Relaxed surfaces of Sr2PtGa (Amm2)

Miller indices refer to the conventional cell with roughly a = 4.4 Å, b = 4.5 Å, c = 11.8 Å. A slab's termination, or an adsorbate's site, needn't be the most stable one. Unless it was free, the lattice is the bulk crystal's, which may come from another functional.

A (001) slab (3 Ga, 3 Pt and 6 Sr atoms), relaxed in r2SCAN with the first 4 atoms held:
12
Lattice="4.4171 0 0 0 4.6683 0 0 0 29.8881" pbc="T T F"
Sr 2.209 2.334 13.324
Pt 0 0 14.326
Ga 2.209 0 15.515
Sr 0 2.334 16.565
Sr 2.209 0 7.613
Pt 0 2.334 8.748
Ga 2.209 2.334 9.876
Sr 0 0 10.905
Sr 2.209 0 18.957
Pt 0 2.334 20.005
Ga 2.209 2.334 21.176
Sr 0 0 22.16

A (015) slab (7 Ga, 7 Pt and 14 Sr atoms), relaxed in r2SCAN with the first 12 atoms held:
28
Lattice="4.4171 0 0 0 12.955 0 0 0 28.6297" pbc="T T F"
Pt 0 6.233 11.753
Sr 2.209 8.771 11.863
Sr 0 3.159 12.756
Ga 2.209 5.717 12.824
Pt 0 10.439 13.779
Sr 2.209 0.022 13.889
Sr 0 7.364 14.783
Ga 2.209 9.923 14.85
Pt 0 1.689 15.806
Sr 2.209 4.227 15.916
Sr 0 11.57 16.809
Ga 2.209 1.173 16.877
Sr 2.209 0.536 7.796
Pt 0 11.144 8.041
Sr 0 8.103 8.469
Ga 2.209 10.421 8.824
Pt 0 2.061 9.844
Sr 2.209 4.605 9.761
Ga 2.209 1.552 10.85
Sr 0 12.02 10.824
Pt 0 5.87 17.847
Sr 2.209 8.41 17.871
Sr 0 2.848 18.808
Ga 2.209 5.363 18.906
Pt 0 10.013 19.818
Sr 2.209 12.324 20.093
Sr 0 6.95 20.807
Ga 2.209 9.34 20.839
